Relaxed structures: Al0.0625Ga0.9375As0.5Sb0.5/In0.4375Al0.5625As on InP(001)

Each layer is strained to the substrate's lattice, and an alloy is one quasirandom cell.

A superlattice of the two layers (Al16As34Ga22In10Sb14), relaxed in r2SCAN:
96
Lattice="8.3226 0 0 0 8.3226 0 0 0 35.0265" pbc="T T T"
Ga 8.302 4.148 0.63
Ga 4.185 4.184 0.649
Al 8.218 0.009 0.686
Ga 4.246 8.307 0.725
Sb 2.08 0.02 2.193
As 6.24 0.009 2.162
Sb 2.088 4.135 2.184
Sb 6.241 4.167 2.222
Ga 6.249 6.374 3.628
Ga 6.178 1.965 3.676
Ga 2.076 6.238 3.713
Ga 2.182 2.076 3.798
As 4.215 2.037 5.185
Sb 8.303 2.046 5.227
Sb 4.192 6.267 5.217
Sb 8.294 6.28 5.238
Ga 4.272 4.042 6.617
Ga 4.17 0.101 6.723
Ga 8.203 4.157 6.739
Ga 0.006 0.008 6.845
As 2.119 0.041 8.148
As 6.215 0.028 8.141
Sb 2.111 4.136 8.129
As 6.2 4.128 8.141
Ga 6.235 2.073 9.545
Ga 6.152 6.244 9.461
Ga 2.19 6.352 9.549
Ga 2.083 1.987 9.64
As 4.19 2.05 10.94
As 4.201 6.282 10.946
As 8.289 2.04 10.962
Sb 8.301 6.265 10.991
Ga 4.163 4.159 12.237
Ga 4.258 0.015 12.358
Ga 0.004 4.032 12.391
Al 8.195 0.128 12.5
Sb 2.132 0.046 13.888
As 6.172 0.068 13.903
Sb 2.146 4.116 13.887
Sb 6.182 4.129 13.87
Ga 6.192 6.349 15.264
Ga 6.084 2.01 15.44
Ga 2.128 6.246 15.383
Ga 2.26 2.073 15.527
Sb 8.313 2.063 16.824
Sb 8.283 6.266 16.791
Sb 4.205 6.264 16.957
As 4.194 2.053 17.057
Al 4.182 0.065 18.54
Al 4.197 4.088 18.467
In 8.268 4.174 18.563
In 8.301 8.315 18.609
As 2.204 4.239 19.902
As 6.096 4.142 20.031
As 2.197 8.247 19.989
As 6.123 0.015 20.075
In 2.132 2.11 21.439
Al 6.188 2.097 21.421
Al 2.147 6.214 21.363
Al 6.175 6.222 21.378
As -0.001 6.136 22.64
As 8.208 2.179 22.801
As 4.159 6.235 22.812
As 4.28 2.081 22.949
Al 4.188 4.195 24.215
Al 8.284 4.204 24.187
Al 4.189 8.284 24.213
In 8.281 8.274 24.194
As 2.081 4.166 25.487
As 6.228 4.277 25.604
As 2.181 8.32 25.583
As 6.124 8.211 25.7
In 2.143 2.108 27.111
In 6.184 2.108 27.112
In 2.141 6.216 27.115
Al 6.191 6.217 27.115
As 8.219 6.231 28.457
As 0.004 2.087 28.579
As 4.277 6.215 28.673
As 4.163 2.097 28.796
Al 4.186 4.195 30.114
In 8.289 4.2 30.085
Al 4.195 8.28 30.068
In 8.281 8.28 30.058
As 2.169 4.281 31.513
As 2.173 8.19 31.456
As 6.144 4.168 31.604
As 6.14 8.313 31.583
In 2.117 2.052 32.905
Al 6.205 2.076 32.921
Al 6.22 6.243 32.946
Al 2.103 6.261 32.96
As 8.22 2.059 34.321
As 4.175 6.264 34.33
As 8.31 6.26 34.3
As 4.265 2.065 34.401
